Relaxed structures: InAu2Bi

The In and Bi atoms of InAu2Bi were arranged in different patterns on the sites that they share. All patterns used one cell of 16 atoms with 8 of these sites, and the atoms and the lattice relaxed.

InAu2Bi (Pmmn), relaxed in r2SCAN (VASP):
{"group": "Pmmn", "origin": 2, "cell": {"a": 4.395, "b": 5.567, "c": 7.873}, "sites": [["Au", "4e", 0.25, 0.5021, 0.7669], ["Bi", "2b", 0.25, 0.75, 0.42], ["In", "2a", 0.25, 0.25, 0.0805]]}

InAu2Bi (Amm2), relaxed in r2SCAN (VASP):
{"group": "Amm2", "cell": {"a": 5.633, "b": 4.445, "c": 7.709}, "sites": [["Au", "4c", 0.2436, 0, 0.2519], ["Bi", "2b", 0.5, 0, 0.5852], ["In", "2a", 0, 0, 0.9185]]}

InAu2Bi (Amm2), relaxed in PBEsol (VASP):
{"group": "Amm2", "cell": {"a": 5.564, "b": 4.418, "c": 7.661}, "sites": [["Au", "4c", 0.2443, 0, 0.2519], ["Bi", "2b", 0.5, 0, 0.5852], ["In", "2a", 0, 0, 0.9185]]}

InAu2Bi (Pmma), relaxed in r2SCAN (VASP):
{"group": "Pmma", "cell": {"a": 5.624, "b": 4.445, "c": 7.774}, "sites": [["Au", "2b", 0, 0.5, 0], ["Au", "2c", 0, 0, 0.5], ["Bi", "2f", 0.25, 0.5, 0.6691], ["In", "2e", 0.25, 0, 0.1658]]}

InAu2Bi (Pmma), relaxed in PBEsol (VASP):
{"group": "Pmma", "cell": {"a": 5.554, "b": 4.412, "c": 7.729}, "sites": [["Au", "2b", 0, 0.5, 0], ["Au", "2c", 0, 0, 0.5], ["Bi", "2f", 0.25, 0.5, 0.669], ["In", "2e", 0.25, 0, 0.166]]}

InAu2Bi (P-1), relaxed in r2SCAN (VASP):
{"group": "P-1", "cell": {"a": 4.41, "b": 7.156, "c": 7.165, "alpha": 102.64, "beta": 107.76, "gamma": 107.8}, "sites": [["Au", "1a", 0, 0, 0], ["Au", "1g", 0, 0.5, 0.5], ["Au", "2i", 0.0273, 0.7796, 0.2747], ["Bi", "2i", 0.3334, 0.4583, 0.2054], ["In", "2i", 0.3321, 0.9497, 0.7125]]}

InAu2Bi (P-1), relaxed in PBEsol (VASP):
{"group": "P-1", "cell": {"a": 4.386, "b": 7.086, "c": 7.095, "alpha": 102.47, "beta": 107.87, "gamma": 107.92}, "sites": [["Au", "1a", 0, 0, 0], ["Au", "1g", 0, 0.5, 0.5], ["Au", "2i", 0.026, 0.778, 0.274], ["Bi", "2i", 0.3327, 0.4599, 0.2033], ["In", "2i", 0.3328, 0.9502, 0.7136]]}
